Relaxed structures: I-42d MgGeP2(100) on F-43m AlP(100)

1 cell of MgGeP2(100) on 4 of AlP(100), with [010] along [001]; the film is strained by +3.2% and −4.9% in the plane and +1.0% along its normal. The learned potential PET-MAD placed the film on the substrate, for up to three pairs of terminations. DFT then relaxed up to 6 Å on each side of the interface, with the rest of the substrate held and the rest of the film rigid, and the same atoms of each slab alone.

The interface (28 Al, 14 Ge, 14 Mg and 56 P atoms), relaxed in r2SCAN+rVV10:
112
Lattice="3.8633 3.8633 0 -7.7267 7.7267 0 0 0 53.76" pbc="T T F"
P -1.929 3.85 6.862
P -5.793 7.714 6.862
Al -3.37 3.862 8.554
Al -0.495 3.865 8.558
Al -7.234 7.725 8.554
Al -4.359 7.729 8.558
P 0.002 1.931 9.826
P -3.861 5.794 9.826
P -0.004 5.797 9.829
P -3.867 9.661 9.829
Al 1.932 1.963 11.209
Al -1.931 5.826 11.209
Al 1.933 5.763 11.204
Al -1.93 9.626 11.204
P -1.931 3.861 12.546
P -5.794 7.724 12.546
P 1.931 3.864 12.585
P -1.932 7.727 12.585
Al 0 0 13.926
Al -3.863 3.863 13.926
Al 0 3.863 13.926
Al -3.863 7.727 13.926
P 0 1.932 15.292
P -3.863 5.795 15.292
P 0 5.795 15.292
P -3.863 9.658 15.292
Al -1.932 1.932 16.658
Al 1.932 1.932 16.658
Al -5.795 5.795 16.658
Al -1.932 5.795 16.658
P -1.932 3.863 18.024
P 1.932 3.863 18.024
P -5.795 7.727 18.024
P -1.932 7.727 18.024
Al 0 0 19.39
Al -3.863 3.863 19.39
Al 0 3.863 19.39
Al -3.863 7.727 19.39
P -0.002 1.932 20.753
P -3.865 5.795 20.762
P 0.001 5.798 20.758
P -3.87 9.656 20.758
Al -1.928 1.938 22.125
Al 1.923 1.927 22.126
Al -1.929 5.803 22.133
Al -1.94 9.654 22.132
P -1.898 3.86 23.496
P 1.927 3.865 23.497
P -5.835 7.734 23.499
P -1.934 7.729 23.497
Al 3.832 3.837 24.886
Al -3.839 3.909 24.853
Al 0.022 3.895 24.885
Al -3.893 7.687 24.853
P -3.863 5.798 26.153
P 0.053 5.824 26.232
P -3.929 9.635 26.233
P -0.006 1.935 26.32
Mg -5.75 5.809 27.706
Mg -1.984 5.789 27.715
Ge 1.874 5.773 27.651
Ge -5.75 9.688 27.652
P 1.925 3.868 28.939
P -2.026 3.723 29.124
P -5.717 7.872 29.121
P -1.938 7.734 29.314
Mg 0.009 3.853 30.583
Mg 3.84 3.884 30.584
Ge -3.881 7.749 30.573
Ge 0.002 7.716 30.575
P -3.87 5.801 31.837
P 0.09 5.901 32.032
P -3.971 9.561 32.033
P -0.007 1.938 32.211
Ge 1.931 1.93 33.483
Mg -5.79 5.79 33.481
Mg -1.953 5.812 33.484
Ge 1.916 5.809 33.48
P 1.925 3.87 34.75
P -2.04 3.766 34.933
P -5.705 7.833 34.933
P -1.939 7.733 35.111
Mg 0.005 3.859 36.382
Mg 3.842 3.881 36.384
Ge -3.879 7.741 36.381
Ge -0.001 7.725 36.383
P -3.87 5.801 37.65
P 0.09 5.901 37.833
P -3.971 9.561 37.834
P -0.007 1.938 38.012
Ge 1.931 1.93 39.283
Mg -5.79 5.79 39.282
Mg -1.953 5.812 39.284
Ge 1.916 5.809 39.281
P 1.925 3.87 40.55
P -2.04 3.766 40.734
P -5.705 7.833 40.733
P -1.939 7.733 40.912
Mg -0.028 0.174 42.15
Ge -3.859 3.879 42.194
Mg -0.012 3.949 42.228
Ge -3.869 7.758 42.174
P -3.997 5.806 43.489
P -3.933 9.67 43.502
P 0.137 5.993 43.789
P -0.063 2.05 43.926
Ge -5.743 9.223 44.825
Mg -2.081 6.38 44.984
Ge 1.935 5.133 45.06
Mg -2.106 9.734 45.306
P -5.136 8 46.609
P -2.998 7.858 46.753

The strained slab of I-42d MgGeP2(100) alone (14 Ge, 14 Mg and 28 P atoms), relaxed in r2SCAN+rVV10:
56
Lattice="3.8633 3.8633 0 -7.7267 7.7267 0 0 0 34.56" pbc="T T F"
P -3.5 6.715 6.927
P -3.579 8.855 7.051
Mg -5.382 5.89 8.434
Ge -0.759 1.856 8.664
Mg -1.962 5.883 8.68
Ge -4.732 9.522 8.857
P 2.267 3.83 9.711
P -1.669 3.669 9.885
P -5.327 7.752 10.178
P -1.46 7.797 10.202
Mg 0.387 3.829 11.439
Ge -3.397 3.807 11.483
Mg -7.446 7.705 11.504
Ge -3.418 7.665 11.512
P -3.383 5.733 12.775
P 0.549 5.856 12.934
P -3.513 9.515 12.934
P 0.451 1.893 13.112
Ge -1.489 1.901 14.382
Mg -5.331 5.745 14.382
Mg -1.494 5.767 14.385
Ge -5.338 9.611 14.384
P 2.383 3.824 15.651
P -1.581 3.72 15.835
P -5.246 7.788 15.834
P -1.481 7.688 16.013
Ge -3.406 3.816 17.284
Mg 0.464 3.813 17.283
Mg -7.29 7.699 17.285
Ge -3.42 7.696 17.282
P -3.412 5.756 18.552
P 0.549 5.856 18.734
P -3.513 9.515 18.735
P 0.451 1.893 18.913
Ge -1.489 1.901 20.182
Mg -5.331 5.745 20.183
Mg -1.494 5.767 20.186
Ge -5.338 9.611 20.185
P 2.383 3.824 21.452
P -1.581 3.72 21.635
P -5.246 7.788 21.635
P -1.481 7.688 21.813
Ge -3.401 3.833 23.095
Mg 0.446 3.904 23.129
Ge -3.41 7.712 23.075
Mg -7.296 7.856 23.052
P -3.538 5.761 24.39
P -3.474 9.625 24.403
P 0.595 5.948 24.69
P 0.395 2.004 24.827
Ge -5.284 9.177 25.727
Mg -1.622 6.334 25.886
Ge 2.393 5.088 25.962
Mg -5.511 5.825 26.207
P -4.678 7.955 27.51
P -2.54 7.812 27.654

The interface (28 Al, 14 Ge, 14 Mg and 56 P atoms), relaxed in r2SCAN+rVV10:
112
Lattice="3.8633 3.8633 0 -7.7267 7.7267 0 0 0 53.76" pbc="T T F"
P -1.929 3.85 7.088
P -5.793 7.714 7.088
Al -3.37 3.862 8.779
Al -0.495 3.865 8.784
Al -7.234 7.725 8.779
Al -4.359 7.729 8.784
P 0.002 1.931 10.052
P -3.861 5.794 10.052
P -0.004 5.797 10.054
P -3.867 9.661 10.054
Al 1.932 1.963 11.435
Al -1.931 5.826 11.435
Al 1.933 5.763 11.43
Al -1.93 9.626 11.43
P -1.931 3.861 12.771
P 1.931 3.864 12.81
P -5.794 7.724 12.771
P -1.932 7.727 12.81
Al 0 0 14.152
Al -3.863 3.863 14.152
Al 0 3.863 14.152
Al -3.863 7.727 14.152
P 0 1.932 15.517
P -3.863 5.795 15.517
P 0 5.795 15.517
P -3.863 9.658 15.517
Al -1.932 1.932 16.883
Al 1.932 1.932 16.883
Al -5.795 5.795 16.883
Al -1.932 5.795 16.883
P -1.932 3.863 18.249
P 1.932 3.863 18.249
P -5.795 7.727 18.249
P -1.932 7.727 18.249
Al 0 0 19.615
Al -3.863 3.863 19.615
Al 0 3.863 19.615
Al -3.863 7.727 19.615
P 0.021 1.935 20.965
P -3.842 5.773 20.988
P 0.044 5.796 20.982
P -3.939 9.678 20.99
Al -1.87 1.874 22.342
Al -1.97 9.673 22.277
Al 1.864 1.979 22.431
Al -1.875 5.798 22.351
P -2.043 7.749 23.598
P -1.894 3.795 23.699
P -5.853 7.705 23.682
P 1.858 3.942 23.844
Al -0.107 7.554 24.899
Al -3.921 7.561 25.01
Al -3.888 11.428 25.051
Al 0.543 5.158 25.549
P -1.117 3.522 25.803
P -3.835 5.601 26.221
P -3.89 9.477 26.4
P -0.074 1.668 26.592
Ge 1.764 5.216 27.829
Mg -1.987 5.274 27.762
Mg -1.817 9.287 27.833
Ge -5.695 9.402 27.84
P -2.011 3.259 29.226
P -5.638 7.489 29.215
P 2.001 3.448 29.258
P -1.845 7.268 29.378
Mg -0.005 3.414 30.731
Ge -3.8 7.334 30.661
Ge 0.061 7.294 30.7
Mg -3.742 11.181 30.75
P -3.811 5.39 31.947
P 0.159 5.471 32.165
P -3.902 9.13 32.165
P 0.062 1.508 32.343
Mg -1.884 5.382 33.616
Ge 1.985 5.379 33.613
Ge -5.727 9.226 33.615
Mg -1.857 9.223 33.613
P 1.994 3.439 34.882
P -1.971 3.335 35.066
P -5.636 7.403 35.065
P -1.87 7.303 35.244
Mg 0.074 3.428 36.514
Ge -3.81 7.311 36.513
Ge 0.068 7.295 36.515
Mg -3.816 11.177 36.516
P -3.801 5.371 37.782
P 0.159 5.471 37.965
P -3.902 9.13 37.966
P 0.062 1.508 38.144
Mg -1.884 5.382 39.417
Ge 1.985 5.379 39.413
Ge -5.727 9.226 39.416
Mg -1.857 9.223 39.414
P 1.994 3.439 40.683
P -1.971 3.335 40.866
P -5.636 7.403 40.866
P -1.87 7.303 41.044
Mg 0.102 3.642 42.204
Ge -3.796 7.295 42.316
Ge 0.04 7.279 42.343
Mg -3.827 11.136 42.349
P 0.112 1.703 43.655
P -3.8 5.357 43.672
P 0.294 5.531 43.869
P -3.937 9.009 43.859
Mg -1.719 4.507 44.854
Mg -5.847 5.975 45.075
Ge -5.866 9.425 45.145
Ge -1.595 1.871 45.225
P 2.693 3.714 46.462
P -6.701 7.725 46.679

The strained slab of I-42d MgGeP2(100) alone (14 Ge, 14 Mg and 28 P atoms), relaxed in r2SCAN+rVV10:
56
Lattice="3.8633 3.8633 0 -7.7267 7.7267 0 0 0 33.6" pbc="T T F"
P -4.229 10.207 6.644
P -0.198 0.822 6.851
Ge 1.618 5.099 8.105
Ge -5.91 9.361 8.181
Mg -2.505 9.347 8.256
Mg -1.039 5.218 8.403
P -2.023 3.216 9.449
P -5.544 7.429 9.488
P -1.871 7.288 9.635
P 1.81 3.393 9.662
Ge -3.802 7.269 10.993
Ge 0.081 7.313 10.955
Mg -3.787 11.181 10.973
Mg -0.144 3.393 11.101
P -3.796 5.347 12.265
P 0.156 5.462 12.452
P -3.905 9.121 12.453
P 0.059 1.499 12.631
Mg -1.887 5.373 13.903
Ge 1.982 5.37 13.9
Ge -5.73 9.217 13.902
Mg -1.86 9.214 13.901
P 1.991 3.43 15.17
P -1.973 3.326 15.353
P -5.639 7.394 15.352
P -1.873 7.294 15.531
Mg 0.071 3.42 16.801
Ge -3.812 7.302 16.801
Ge 0.065 7.286 16.803
Mg -3.818 11.168 16.804
P -3.804 5.362 18.07
P 0.156 5.462 18.253
P -3.905 9.121 18.253
P 0.059 1.499 18.432
Mg -1.887 5.373 19.704
Ge 1.982 5.37 19.701
Ge -5.73 9.217 19.703
Mg -1.86 9.214 19.702
P 1.991 3.43 20.97
P -1.973 3.326 21.154
P -5.639 7.394 21.153
P -1.873 7.294 21.332
Mg 0.099 3.633 22.491
Ge -3.799 7.287 22.603
Ge 0.037 7.27 22.63
Mg -3.83 11.127 22.636
P 0.109 1.695 23.943
P -3.803 5.348 23.959
P -3.94 9 24.146
P 0.291 5.522 24.156
Mg -1.722 4.498 25.141
Mg -5.85 5.966 25.363
Ge -5.869 9.416 25.433
Ge -1.598 1.862 25.513
P 2.69 3.705 26.75
P -6.704 7.716 26.966

The interface (28 Al, 14 Ge, 14 Mg and 56 P atoms), relaxed in r2SCAN+rVV10:
112
Lattice="3.8633 3.8633 0 -7.7267 7.7267 0 0 0 51.84" pbc="T T F"
Al 1.935 1.935 6.84
P -1.929 3.616 6.812
P 1.932 4.116 6.812
Al -1.928 5.798 6.84
P -5.792 7.479 6.812
P -1.931 7.98 6.812
Al 0.001 0 8.22
Al -3.862 3.863 8.22
Al 0 3.86 8.223
Al -3.864 7.724 8.223
P 0.017 1.929 9.613
P -3.846 5.792 9.613
P -0.017 5.794 9.61
P -3.88 9.657 9.61
Al -1.929 5.795 10.988
Al 1.932 5.794 10.963
Al -5.792 9.659 10.988
Al -1.932 9.657 10.963
P -1.932 3.863 12.34
P 1.932 3.863 12.34
P -5.795 7.727 12.34
P -1.932 7.727 12.34
Al 0 0 13.706
Al -3.863 3.863 13.706
Al 0 3.863 13.706
Al -3.863 7.727 13.706
P 0 1.932 15.071
P -3.863 5.795 15.071
P 0 5.795 15.071
P -3.863 9.658 15.071
Al -1.932 1.932 16.437
Al 1.932 1.932 16.437
Al -5.795 5.795 16.437
Al -1.932 5.795 16.437
P -1.932 3.863 17.803
P 1.932 3.863 17.803
P -5.795 7.727 17.803
P -1.932 7.727 17.803
Al -3.857 3.948 19.14
Al 0.002 0.026 19.218
Al 0.007 3.758 19.169
Al -3.878 7.716 19.164
P 0.015 5.785 20.316
P -3.88 9.641 20.531
P -3.929 5.837 20.569
P 0.089 1.906 20.726
Al -1.81 5.885 21.722
Al 1.799 5.795 21.781
Al -2.065 9.551 21.999
Al -5.582 9.422 22.133
P -2.303 3.972 22.916
P 1.864 3.879 23.253
P -1.899 7.639 23.386
P -5.54 7.402 23.571
Al -3.57 5.908 23.95
Al -0.386 3.514 24.088
P -0.824 1.165 24.806
P -0.47 5.41 25.377
Mg -6.274 8.415 25.878
Mg -1.675 8.421 25.922
Ge -2.548 4.951 26.355
Ge 1.462 5.042 26.544
P 1.713 2.89 27.455
P -6.136 6.644 27.677
P -2.475 6.821 27.693
P -2.254 3.098 27.77
Ge -4.231 10.628 28.988
Mg -0.191 2.934 29.114
Ge -4.296 6.839 29.09
Mg -0.443 6.785 29.134
P -4.289 8.762 30.35
P -0.501 0.894 30.515
P -4.167 4.961 30.514
P -0.401 4.861 30.693
Ge -2.34 4.869 31.962
Ge 1.537 4.853 31.965
Mg -6.183 8.714 31.963
Mg -2.346 8.735 31.966
P -2.332 2.929 33.232
P 1.628 3.03 33.415
P -2.433 6.689 33.415
P -6.196 6.793 33.593
Mg -0.415 2.94 34.866
Ge -4.258 6.785 34.865
Mg -0.388 6.782 34.863
Ge -4.272 10.664 34.863
P -4.263 8.725 36.132
P -0.501 0.894 36.316
P -4.167 4.961 36.315
P -0.401 4.861 36.494
Ge -2.34 4.869 37.763
Ge 1.537 4.853 37.765
Mg -6.183 8.714 37.764
Mg -2.346 8.735 37.766
P -2.332 2.929 39.032
P 1.628 3.03 39.215
P -2.433 6.689 39.216
P -6.196 6.793 39.394
Mg -0.361 6.996 40.553
Mg -0.426 2.9 40.698
Ge -4.286 6.769 40.692
Ge -4.258 10.649 40.666
P -0.35 5.057 42.005
P -4.263 8.71 42.021
P -0.536 0.772 42.209
P -4.032 5.021 42.218
Mg -2.182 7.86 43.203
Mg 1.417 1.602 43.425
Ge 1.398 5.051 43.495
Ge -2.057 5.224 43.575
P -1.633 3.204 44.812
P 0.563 3.352 45.028
